Relaxed crystal structures

CsCaIBr2 (I4/mcm), relaxed in r2SCAN0:
{"group": "I4/mcm", "cell": {"a": 7.935, "c": 12.53}, "sites": [["Cs", "4b", 0, 0.5, 0.25], ["Ca", "4c", 0, 0, 0], ["I", "4a", 0, 0, 0.25], ["Br", "8h", 0.1917, 0.6917, 0]]}

Cs15NaCa16I16Br32 (Fmm2), relaxed in r2SCAN0:
{"group": "Fmm2", "cell": {"a": 22.405, "b": 22.414, "c": 25.024}, "sites": [["Cs", "4a", 0, 0, 0], ["Cs", "4a", 0, 0, 0.2428], ["Cs", "4a", 0, 0, 0.4866], ["Cs", "8b", 0.25, 0.25, 0.2418], ["Cs", "8b", 0.25, 0.25, 0.4944], ["Cs", "8c", 0, 0.2452, 0.4991], ["Cs", "8c", 0, 0.25, 0.2461], ["Cs", "8d", 0.2476, 0, 0.9886], ["Cs", "8d", 0.2488, 0, 0.7375], ["Na", "4a", 0, 0, 0.7861], ["Ca", "16e", 0.1236, 0.1224, 0.618], ["Ca", "16e", 0.1236, 0.1254, 0.8672], ["Ca", "16e", 0.1261, 0.1252, 0.3673], ["Ca", "16e", 0.1256, 0.1259, 0.1181], ["I", "16e", 0.1087, 0.1099, 0.7431], ["I", "16e", 0.1241, 0.1235, 0.2427], ["I", "16e", 0.1259, 0.1283, 0.993], ["I", "16e", 0.1306, 0.1264, 0.4917], ["Br", "8c", 0, 0.0992, 0.1183], ["Br", "8c", 0, 0.099, 0.6034], ["Br", "8c", 0, 0.152, 0.3705], ["Br", "8c", 0, 0.1574, 0.8727], ["Br", "8d", 0.0907, 0, 0.874], ["Br", "8d", 0.0981, 0, 0.3674], ["Br", "8d", 0.1512, 0, 0.1147], ["Br", "8d", 0.1582, 0, 0.6116], ["Br", "16e", 0.0985, 0.2486, 0.6222], ["Br", "16e", 0.1545, 0.2495, 0.8633], ["Br", "16e", 0.248, 0.0955, 0.863], ["Br", "16e", 0.2489, 0.1525, 0.6223]]}

Cs15NaCa16I16Br32 (Cm), no spin, relaxed in r2SCAN0:
{"group": "Cm", "cell": {"a": 22.424, "b": 22.429, "c": 16.783, "beta": 131.71}, "sites": [["Na", "2a", 0.0899, 0, 0.1056], ["Cs", "2a", 0.253, 0, 0.0017], ["Cs", "2a", 0.4997, 0, -0.0005], ["Cs", "2a", 0.7528, 0, 0.0014], ["Cs", "4b", -0.0034, 0.249, -0.0074], ["Cs", "4b", 0.25, 0.2508, -0.0017], ["Cs", "2a", 0.0006, 0, 0.509], ["Cs", "2a", 0.2556, 0, 0.5113], ["Cs", "2a", 0.5081, 0, 0.5091], ["Cs", "2a", 0.747, 0, 0.494], ["Cs", "4b", 0.0026, 0.2498, 0.5034], ["Cs", "4b", 0.2473, 0.2485, 0.4963], ["Ca", "4b", -0.0017, 0.1239, 0.2482], ["Ca", "4b", 0.2518, 0.1271, 0.2515], ["Ca", "4b", 0.5005, 0.1257, 0.2496], ["Ca", "4b", 0.7504, 0.125, 0.2499], ["Ca", "4b", -0.0022, 0.1239, 0.75], ["Ca", "4b", 0.2493, 0.1255, 0.75], ["Ca", "4b", 0.5012, 0.1255, 0.7513], ["Ca", "4b", 0.752, 0.1241, 0.7506], ["I", "4b", 0.1161, 0.1127, 0.0018], ["I", "4b", 0.3763, 0.1254, -0.0001], ["I", "4b", 0.6249, 0.1237, 0.0004], ["I", "4b", 0.8794, 0.1213, -0.0001], ["I", "4b", 0.1233, 0.1243, 0.5], ["I", "4b", 0.3775, 0.1257, 0.5006], ["I", "4b", 0.6233, 0.1279, 0.4982], ["I", "4b", 0.875, 0.1295, 0.4988], ["Br", "2a", 0.963, 0, 0.7288], ["Br", "2a", 0.7666, 0, 0.7314], ["Br", "2a", 0.4729, 0, 0.7499], ["Br", "2a", 0.2778, 0, 0.7527], ["Br", "4b", 0.0319, 0.2491, 0.7585], ["Br", "4b", 0.2225, 0.2504, 0.7519], ["Br", "2a", 0.9708, 0, 0.256], ["Br", "2a", 0.7814, 0, 0.2543], ["Br", "2a", 0.4722, 0, 0.2519], ["Br", "2a", 0.276, 0, 0.2506], ["Br", "4b", 0.0285, 0.2488, 0.247], ["Br", "4b", 0.2161, 0.2498, 0.2431], ["Br", "4b", 0.8707, 0.1575, 0.7418], ["Br", "4b", 0.373, 0.1518, 0.7461], ["Br", "4b", 0.127, 0.098, 0.7562], ["Br", "4b", 0.627, 0.0979, 0.7529], ["Br", "4b", 0.8737, 0.1557, 0.2474], ["Br", "4b", 0.3723, 0.1543, 0.2444], ["Br", "4b", 0.1296, 0.093, 0.2577], ["Br", "4b", 0.625, 0.0961, 0.2494]]}

Cs15AgCa16I16Br32 (Cm), relaxed in r2SCAN0:
{"group": "Cm", "cell": {"a": 22.427, "b": 22.41, "c": 16.745, "beta": 131.58}, "sites": [["Ag", "2a", 0.1126, 0, 0.1162], ["Cs", "2a", 0.2562, 0, 0.0042], ["Cs", "2a", 0.5002, 0, 0.0016], ["Cs", "2a", 0.7529, 0, 0.0014], ["Cs", "4b", 0.9968, 0.2481, 0.9914], ["Cs", "4b", 0.2508, 0.2522, -0.0015], ["Cs", "2a", -0.0007, 0, 0.5106], ["Cs", "2a", 0.258, 0, 0.5148], ["Cs", "2a", 0.5114, 0, 0.5146], ["Cs", "2a", 0.7447, 0, 0.4906], ["Cs", "4b", 0.003, 0.2494, 0.503], ["Cs", "4b", 0.246, 0.2482, 0.496], ["Ca", "4b", -0.0016, 0.1225, 0.2472], ["Ca", "4b", 0.2518, 0.1259, 0.252], ["Ca", "4b", 0.5002, 0.1265, 0.2493], ["Ca", "4b", 0.7507, 0.1257, 0.2503], ["Ca", "4b", 0.9971, 0.1231, 0.7504], ["Ca", "4b", 0.2487, 0.1254, 0.75], ["Ca", "4b", 0.5011, 0.126, 0.7523], ["Ca", "4b", 0.7517, 0.1242, 0.7507], ["I", "4b", 0.1116, 0.104, 0.0033], ["I", "4b", 0.377, 0.1267, -0.0001], ["I", "4b", 0.6249, 0.1228, 0.0012], ["I", "4b", 0.8779, 0.1226, -0.0007], ["I", "4b", 0.123, 0.1228, 0.4998], ["I", "4b", 0.3781, 0.1275, 0.5014], ["I", "4b", 0.6224, 0.1282, 0.4977], ["I", "4b", 0.8749, 0.1319, 0.4991], ["Br", "2a", 0.9592, 0, 0.7196], ["Br", "2a", 0.7629, 0, 0.728], ["Br", "2a", 0.4737, 0, 0.75], ["Br", "2a", 0.2787, 0, 0.7556], ["Br", "4b", 0.0337, 0.2481, 0.7654], ["Br", "4b", 0.2212, 0.2501, 0.7498], ["Br", "2a", 0.9678, 0, 0.256], ["Br", "2a", 0.781, 0, 0.2571], ["Br", "2a", 0.4739, 0, 0.252], ["Br", "2a", 0.2886, 0, 0.2623], ["Br", "4b", 0.0291, 0.2477, 0.2478], ["Br", "4b", 0.2146, 0.2486, 0.2396], ["Br", "4b", 0.8699, 0.1573, 0.741], ["Br", "4b", 0.3722, 0.1515, 0.7455], ["Br", "4b", 0.1278, 0.0982, 0.7594], ["Br", "4b", 0.6269, 0.0993, 0.754], ["Br", "4b", 0.8743, 0.1555, 0.2481], ["Br", "4b", 0.3703, 0.1543, 0.241], ["Br", "4b", 0.13, 0.0889, 0.2575], ["Br", "4b", 0.6252, 0.0976, 0.2499]]}

Cs15Ca16PdI16Br32 (Cm), relaxed in r2SCAN0:
{"group": "Cm", "cell": {"a": 22.451, "b": 22.362, "c": 16.703, "beta": 131.5}, "sites": [["Pd", "2a", 0.108, 0, 0.1208], ["Cs", "2a", 0.2599, 0, 0.0101], ["Cs", "2a", 0.5013, 0, 0.0053], ["Cs", "2a", 0.752, 0, 0.0013], ["Cs", "4b", 0.9981, 0.247, 0.9912], ["Cs", "4b", 0.2515, 0.2538, 0.998], ["Cs", "2a", -0.0019, 0, 0.5115], ["Cs", "2a", 0.2611, 0, 0.5183], ["Cs", "2a", 0.5141, 0, 0.5195], ["Cs", "2a", 0.7421, 0, 0.4865], ["Cs", "4b", 0.0024, 0.2494, 0.5008], ["Cs", "4b", 0.2453, 0.2485, 0.4956], ["Ca", "4b", 0.9977, 0.1215, 0.2462], ["Ca", "4b", 0.2522, 0.1219, 0.251], ["Ca", "4b", 0.4998, 0.1274, 0.2486], ["Ca", "4b", 0.7512, 0.1271, 0.2511], ["Ca", "4b", 0.9972, 0.122, 0.7523], ["Ca", "4b", 0.2481, 0.1251, 0.75], ["Ca", "4b", 0.5007, 0.1266, 0.7529], ["Ca", "4b", 0.751, 0.1244, 0.75], ["I", "4b", 0.1068, 0.0944, 0.0054], ["I", "4b", 0.3778, 0.1281, -0.0005], ["I", "4b", 0.6248, 0.122, 0.0022], ["I", "4b", 0.8777, 0.1221, -0.0015], ["I", "4b", 0.123, 0.1214, 0.4991], ["I", "4b", 0.3779, 0.1291, 0.5018], ["I", "4b", 0.6215, 0.1284, 0.497], ["I", "4b", 0.8758, 0.1338, 0.5001], ["Br", "2a", 0.9551, 0, 0.7117], ["Br", "2a", 0.7599, 0, 0.7251], ["Br", "2a", 0.4749, 0, 0.751], ["Br", "2a", 0.2798, 0, 0.7576], ["Br", "4b", 0.0353, 0.247, 0.7724], ["Br", "4b", 0.2194, 0.2499, 0.7475], ["Br", "2a", 0.9649, 0, 0.2552], ["Br", "2a", 0.7802, 0, 0.2599], ["Br", "2a", 0.4771, 0, 0.2512], ["Br", "2a", 0.302, 0, 0.2737], ["Br", "4b", 0.0299, 0.2464, 0.2481], ["Br", "4b", 0.2146, 0.246, 0.2371], ["Br", "4b", 0.8691, 0.1569, 0.7404], ["Br", "4b", 0.3713, 0.1515, 0.7446], ["Br", "4b", 0.129, 0.0979, 0.7633], ["Br", "4b", 0.6272, 0.1008, 0.7556], ["Br", "4b", 0.8743, 0.1553, 0.2478], ["Br", "4b", 0.3685, 0.1545, 0.237], ["Br", "4b", 0.1283, 0.0842, 0.2535], ["Br", "4b", 0.6259, 0.1002, 0.251]]}

Cs15Ca16NiI16Br32 (Cm), relaxed in r2SCAN0:
{"group": "Cm", "cell": {"a": 22.431, "b": 22.37, "c": 16.681, "beta": 131.48}, "sites": [["Ni", "2a", 0.1172, 0, 0.1317], ["Cs", "2a", 0.2591, 0, 0.0096], ["Cs", "2a", 0.5008, 0, 0.0048], ["Cs", "2a", 0.7518, 0, 0.0005], ["Cs", "4b", 0.9978, 0.2468, 0.9905], ["Cs", "4b", 0.2513, 0.2533, 0.9985], ["Cs", "2a", 0.9986, 0, 0.5128], ["Cs", "2a", 0.2603, 0, 0.5171], ["Cs", "2a", 0.511, 0, 0.516], ["Cs", "2a", 0.7428, 0, 0.488], ["Cs", "4b", 0.0025, 0.2494, 0.5012], ["Cs", "4b", 0.2455, 0.2491, 0.4969], ["Ca", "4b", 0.9981, 0.1212, 0.246], ["Ca", "4b", 0.2506, 0.1234, 0.2501], ["Ca", "4b", 0.4998, 0.1273, 0.2487], ["Ca", "4b", 0.7517, 0.1266, 0.2519], ["Ca", "4b", 0.998, 0.1218, 0.7547], ["Ca", "4b", 0.248, 0.1252, 0.75], ["Ca", "4b", 0.5005, 0.1265, 0.753], ["Ca", "4b", 0.7505, 0.1242, 0.75], ["I", "4b", 0.1063, 0.0925, 0.0071], ["I", "4b", 0.3778, 0.1282, -0.0003], ["I", "4b", 0.625, 0.1217, 0.0025], ["I", "4b", 0.8767, 0.1229, 0.9984], ["I", "4b", 0.1232, 0.1214, 0.499], ["I", "4b", 0.3769, 0.1293, 0.5013], ["I", "4b", 0.621, 0.1279, 0.497], ["I", "4b", 0.8762, 0.1339, 0.5012], ["Br", "2a", 0.9556, 0, 0.7118], ["Br", "2a", 0.7604, 0, 0.7265], ["Br", "2a", 0.474, 0, 0.7504], ["Br", "2a", 0.2792, 0, 0.7574], ["Br", "4b", 0.0351, 0.2471, 0.7734], ["Br", "4b", 0.2191, 0.2499, 0.7472], ["Br", "2a", 0.9646, 0, 0.2553], ["Br", "2a", 0.781, 0, 0.2608], ["Br", "2a", 0.4758, 0, 0.251], ["Br", "2a", 0.2943, 0, 0.269], ["Br", "4b", 0.0301, 0.2463, 0.2486], ["Br", "4b", 0.2137, 0.2468, 0.237], ["Br", "4b", 0.8689, 0.1565, 0.7407], ["Br", "4b", 0.3712, 0.1516, 0.745], ["Br", "4b", 0.1292, 0.0983, 0.764], ["Br", "4b", 0.6259, 0.1004, 0.7539], ["Br", "4b", 0.8748, 0.1554, 0.2484], ["Br", "4b", 0.3684, 0.1537, 0.2377], ["Br", "4b", 0.1273, 0.0819, 0.2507], ["Br", "4b", 0.626, 0.0995, 0.2514]]}

Cs15Ca16AuI16Br32 (Cm), relaxed in r2SCAN0:
{"group": "Cm", "cell": {"a": 22.448, "b": 22.445, "c": 16.802, "beta": 131.64}, "sites": [["Au", "2a", 0.0945, 0, -0.0052], ["Cs", "2a", 0.2652, 0, 0.0108], ["Cs", "2a", 0.5008, 0, 0.0003], ["Cs", "2a", 0.756, 0, 0.0046], ["Cs", "4b", 0.9926, 0.2525, 0.9901], ["Cs", "4b", 0.255, 0.255, 0.0004], ["Cs", "2a", -0.003, 0, 0.5084], ["Cs", "2a", 0.2583, 0, 0.5165], ["Cs", "2a", 0.5149, 0, 0.517], ["Cs", "2a", 0.7403, 0, 0.4829], ["Cs", "4b", 0.0023, 0.2496, 0.4985], ["Cs", "4b", 0.2418, 0.2432, 0.487], ["Ca", "4b", 0.0007, 0.1218, 0.2485], ["Ca", "4b", 0.2534, 0.1226, 0.2576], ["Ca", "4b", 0.4998, 0.1266, 0.2498], ["Ca", "4b", 0.7495, 0.1266, 0.2472], ["Ca", "4b", 0.9935, 0.1246, 0.7418], ["Ca", "4b", 0.2482, 0.1251, 0.75], ["Ca", "4b", 0.5026, 0.1258, 0.7525], ["Ca", "4b", 0.7535, 0.1241, 0.7511], ["I", "4b", 0.1066, 0.114, -0.0002], ["I", "4b", 0.377, 0.1253, -0.0001], ["I", "4b", 0.6247, 0.1223, -0.0001], ["I", "4b", 0.8818, 0.1211, -0.0002], ["I", "4b", 0.12, 0.1224, 0.5022], ["I", "4b", 0.3844, 0.1277, 0.5044], ["I", "4b", 0.624, 0.1298, 0.4978], ["I", "4b", 0.8726, 0.1339, 0.495], ["Br", "2a", 0.9565, 0, 0.7156], ["Br", "2a", 0.7623, 0, 0.7234], ["Br", "2a", 0.4752, 0, 0.7499], ["Br", "2a", 0.2789, 0, 0.7573], ["Br", "4b", 0.0361, 0.2482, 0.7669], ["Br", "4b", 0.2233, 0.2501, 0.7524], ["Br", "2a", 0.9694, 0, 0.2577], ["Br", "2a", 0.7786, 0, 0.2573], ["Br", "2a", 0.4794, 0, 0.2568], ["Br", "2a", 0.2914, 0, 0.2618], ["Br", "4b", 0.0242, 0.2483, 0.2449], ["Br", "4b", 0.2145, 0.2471, 0.2326], ["Br", "4b", 0.8698, 0.1595, 0.7386], ["Br", "4b", 0.3714, 0.1497, 0.7429], ["Br", "4b", 0.1286, 0.0968, 0.7629], ["Br", "4b", 0.6306, 0.0991, 0.7578], ["Br", "4b", 0.874, 0.1534, 0.2462], ["Br", "4b", 0.3671, 0.1522, 0.2362], ["Br", "4b", 0.1407, 0.0987, 0.2798], ["Br", "4b", 0.6236, 0.1001, 0.2465]]}

Cs15Ca16CrI16Br32 (Cm), relaxed in r2SCAN0:
{"group": "Cm", "cell": {"a": 22.43, "b": 22.412, "c": 16.74, "beta": 131.58}, "sites": [["Cr", "2a", 0.1152, 0, 0.125], ["Cs", "2a", 0.2557, 0, 0.0033], ["Cs", "2a", 0.5, 0, 0.0014], ["Cs", "2a", 0.7526, 0, 0.0006], ["Cs", "4b", 0.9967, 0.2478, 0.991], ["Cs", "4b", 0.2501, 0.2517, 0.998], ["Cs", "2a", -0.0007, 0, 0.5109], ["Cs", "2a", 0.2578, 0, 0.5148], ["Cs", "2a", 0.5107, 0, 0.5136], ["Cs", "2a", 0.7451, 0, 0.4913], ["Cs", "4b", 0.0031, 0.2495, 0.5034], ["Cs", "4b", 0.2462, 0.2484, 0.4966], ["Ca", "4b", 0.9979, 0.1227, 0.247], ["Ca", "4b", 0.2515, 0.1265, 0.2512], ["Ca", "4b", 0.5003, 0.1264, 0.2492], ["Ca", "4b", 0.7508, 0.1255, 0.2504], ["Ca", "4b", 0.9974, 0.123, 0.7512], ["Ca", "4b", 0.2486, 0.1254, 0.7499], ["Ca", "4b", 0.5009, 0.1259, 0.7519], ["Ca", "4b", 0.7515, 0.1241, 0.7506], ["I", "4b", 0.1118, 0.1034, 0.0036], ["I", "4b", 0.377, 0.1269, -0.0002], ["I", "4b", 0.6248, 0.1227, 0.001], ["I", "4b", 0.8771, 0.1232, -0.0008], ["I", "4b", 0.1229, 0.1228, 0.4996], ["I", "4b", 0.3774, 0.1273, 0.5008], ["I", "4b", 0.6224, 0.128, 0.4976], ["I", "4b", 0.8749, 0.1319, 0.4992], ["Br", "2a", 0.9595, 0, 0.719], ["Br", "2a", 0.7631, 0, 0.7287], ["Br", "2a", 0.4734, 0, 0.7498], ["Br", "2a", 0.2784, 0, 0.7555], ["Br", "4b", 0.0331, 0.2482, 0.7647], ["Br", "4b", 0.221, 0.2502, 0.7494], ["Br", "2a", 0.9677, 0, 0.2556], ["Br", "2a", 0.7813, 0, 0.2569], ["Br", "2a", 0.4733, 0, 0.2514], ["Br", "2a", 0.2858, 0, 0.2601], ["Br", "4b", 0.0294, 0.2477, 0.2481], ["Br", "4b", 0.2142, 0.2489, 0.2395], ["Br", "4b", 0.8698, 0.157, 0.741], ["Br", "4b", 0.3721, 0.1515, 0.7453], ["Br", "4b", 0.1278, 0.0985, 0.7593], ["Br", "4b", 0.6263, 0.0992, 0.753], ["Br", "4b", 0.8742, 0.1559, 0.2482], ["Br", "4b", 0.3706, 0.1542, 0.2414], ["Br", "4b", 0.1294, 0.0888, 0.2562], ["Br", "4b", 0.6253, 0.0972, 0.2499]]}

Cs15Ca16RhI16Br32 (Cm), relaxed in r2SCAN0:
{"group": "Cm", "cell": {"a": 22.426, "b": 22.392, "c": 16.718, "beta": 131.53}, "sites": [["Rh", "2a", 0.126, 0, 0.1335], ["Cs", "2a", 0.257, 0, 0.0051], ["Cs", "2a", 0.5003, 0, 0.0026], ["Cs", "2a", 0.7524, 0, 0.0012], ["Cs", "4b", 0.9972, 0.2474, 0.9908], ["Cs", "4b", 0.2511, 0.2525, 0.9988], ["Cs", "2a", -0.0013, 0, 0.5112], ["Cs", "2a", 0.2593, 0, 0.5167], ["Cs", "2a", 0.512, 0, 0.5161], ["Cs", "2a", 0.7438, 0, 0.4892], ["Cs", "4b", 0.0028, 0.2493, 0.5026], ["Cs", "4b", 0.2458, 0.2483, 0.4962], ["Ca", "4b", 0.9981, 0.122, 0.2468], ["Ca", "4b", 0.2502, 0.1253, 0.2501], ["Ca", "4b", 0.4999, 0.1268, 0.2491], ["Ca", "4b", 0.7509, 0.126, 0.2509], ["Ca", "4b", 0.9975, 0.1225, 0.7521], ["Ca", "4b", 0.2484, 0.1253, 0.75], ["Ca", "4b", 0.5008, 0.1263, 0.7522], ["Ca", "4b", 0.7513, 0.1243, 0.7505], ["I", "4b", 0.1103, 0.0984, 0.005], ["I", "4b", 0.3774, 0.1274, -0.0002], ["I", "4b", 0.6248, 0.1224, 0.0015], ["I", "4b", 0.8775, 0.1227, -0.001], ["I", "4b", 0.1229, 0.1222, 0.4995], ["I", "4b", 0.3778, 0.1278, 0.5009], ["I", "4b", 0.622, 0.1282, 0.4976], ["I", "4b", 0.8751, 0.1328, 0.4998], ["Br", "2a", 0.9573, 0, 0.7156], ["Br", "2a", 0.7618, 0, 0.7271], ["Br", "2a", 0.474, 0, 0.7502], ["Br", "2a", 0.2791, 0, 0.7568], ["Br", "4b", 0.0344, 0.2476, 0.7686], ["Br", "4b", 0.2204, 0.2501, 0.749], ["Br", "2a", 0.9664, 0, 0.2556], ["Br", "2a", 0.7811, 0, 0.2585], ["Br", "2a", 0.4741, 0, 0.2521], ["Br", "2a", 0.2889, 0, 0.2629], ["Br", "4b", 0.0295, 0.2471, 0.2481], ["Br", "4b", 0.2137, 0.2482, 0.2383], ["Br", "4b", 0.8696, 0.1571, 0.7409], ["Br", "4b", 0.3717, 0.1516, 0.7449], ["Br", "4b", 0.1281, 0.0982, 0.7606], ["Br", "4b", 0.6267, 0.0996, 0.7541], ["Br", "4b", 0.8743, 0.1556, 0.2482], ["Br", "4b", 0.3696, 0.154, 0.2402], ["Br", "4b", 0.13, 0.0863, 0.2567], ["Br", "4b", 0.6252, 0.098, 0.2503]]}

Cs15Ca16VI16Br32 (Cm), relaxed in r2SCAN0:
{"group": "Cm", "cell": {"a": 22.452, "b": 22.375, "c": 16.717, "beta": 131.53}, "sites": [["V", "2a", 0.1063, 0, 0.1218], ["Cs", "2a", 0.2586, 0, 0.0078], ["Cs", "2a", 0.5008, 0, 0.0038], ["Cs", "2a", 0.752, 0, 0.0002], ["Cs", "4b", 0.9975, 0.2473, 0.991], ["Cs", "4b", 0.2507, 0.2528, 0.9978], ["Cs", "2a", -0.0016, 0, 0.5115], ["Cs", "2a", 0.2604, 0, 0.518], ["Cs", "2a", 0.5125, 0, 0.5164], ["Cs", "2a", 0.7432, 0, 0.4883], ["Cs", "4b", 0.0029, 0.2495, 0.5023], ["Cs", "4b", 0.2458, 0.2485, 0.4964], ["Ca", "4b", 0.9972, 0.1219, 0.2462], ["Ca", "4b", 0.2523, 0.1234, 0.2511], ["Ca", "4b", 0.5001, 0.1271, 0.2488], ["Ca", "4b", 0.751, 0.1266, 0.2508], ["Ca", "4b", 0.9971, 0.1224, 0.7517], ["Ca", "4b", 0.2482, 0.1253, 0.7499], ["Ca", "4b", 0.5008, 0.1263, 0.7525], ["Ca", "4b", 0.7511, 0.1242, 0.7502], ["I", "4b", 0.1088, 0.0978, 0.0046], ["I", "4b", 0.3775, 0.1278, -0.0004], ["I", "4b", 0.6249, 0.1223, 0.0017], ["I", "4b", 0.8769, 0.1231, -0.0013], ["I", "4b", 0.1229, 0.1218, 0.4991], ["I", "4b", 0.3775, 0.1285, 0.5014], ["I", "4b", 0.6219, 0.1283, 0.4972], ["I", "4b", 0.8753, 0.1332, 0.4997], ["Br", "2a", 0.9566, 0, 0.714], ["Br", "2a", 0.7609, 0, 0.7264], ["Br", "2a", 0.4745, 0, 0.7509], ["Br", "2a", 0.2792, 0, 0.7571], ["Br", "4b", 0.0343, 0.2475, 0.7696], ["Br", "4b", 0.2199, 0.25, 0.7479], ["Br", "2a", 0.9655, 0, 0.2552], ["Br", "2a", 0.7805, 0, 0.2588], ["Br", "2a", 0.4759, 0, 0.2512], ["Br", "2a", 0.2968, 0, 0.2692], ["Br", "4b", 0.0301, 0.2467, 0.2483], ["Br", "4b", 0.2144, 0.2468, 0.2378], ["Br", "4b", 0.8693, 0.1568, 0.7407], ["Br", "4b", 0.3715, 0.1513, 0.7449], ["Br", "4b", 0.1285, 0.0983, 0.7618], ["Br", "4b", 0.6264, 0.1003, 0.7539], ["Br", "4b", 0.8743, 0.1558, 0.2482], ["Br", "4b", 0.3696, 0.1545, 0.2389], ["Br", "4b", 0.1287, 0.0857, 0.2547], ["Br", "4b", 0.6257, 0.0991, 0.2505]]}

Cs15Ca16CrI16Br32 (Fmm2), relaxed in r2SCAN0:
{"group": "Fmm2", "cell": {"a": 22.503, "b": 22.527, "c": 25.053}, "sites": [["Cs", "4a", 0, 0, 0.004], ["Cs", "4a", 0, 0, 0.2374], ["Cs", "4a", 0, 0, 0.4898], ["Cs", "8b", 0.25, 0.25, 0.2358], ["Cs", "8b", 0.25, 0.25, 0.4907], ["Cs", "8c", 0, 0.2469, 0.4923], ["Cs", "8c", 0, 0.2521, 0.2357], ["Cs", "8d", 0.2493, 0, 0.9889], ["Cs", "8d", 0.2482, 0, 0.7367], ["Cr", "4a", 0, 0, 0.8445], ["Ca", "16e", 0.1242, 0.1232, 0.6141], ["Ca", "16e", 0.1283, 0.1293, 0.8623], ["Ca", "16e", 0.1239, 0.1241, 0.3635], ["Ca", "16e", 0.1259, 0.126, 0.1136], ["I", "16e", 0.1254, 0.1257, 0.7387], ["I", "16e", 0.1253, 0.1247, 0.2385], ["I", "16e", 0.1234, 0.1253, 0.9878], ["I", "16e", 0.1266, 0.1248, 0.488], ["Br", "8c", 0, 0.1013, 0.1163], ["Br", "8c", 0, 0.1012, 0.6069], ["Br", "8c", 0, 0.1572, 0.3632], ["Br", "8c", 0, 0.1427, 0.8636], ["Br", "8d", 0.1099, 0, 0.863], ["Br", "8d", 0.0938, 0, 0.3631], ["Br", "8d", 0.1488, 0, 0.1116], ["Br", "8d", 0.1564, 0, 0.611], ["Br", "16e", 0.0993, 0.2494, 0.6133], ["Br", "16e", 0.1553, 0.2518, 0.8637], ["Br", "16e", 0.2511, 0.0958, 0.8635], ["Br", "16e", 0.2498, 0.152, 0.613]]}
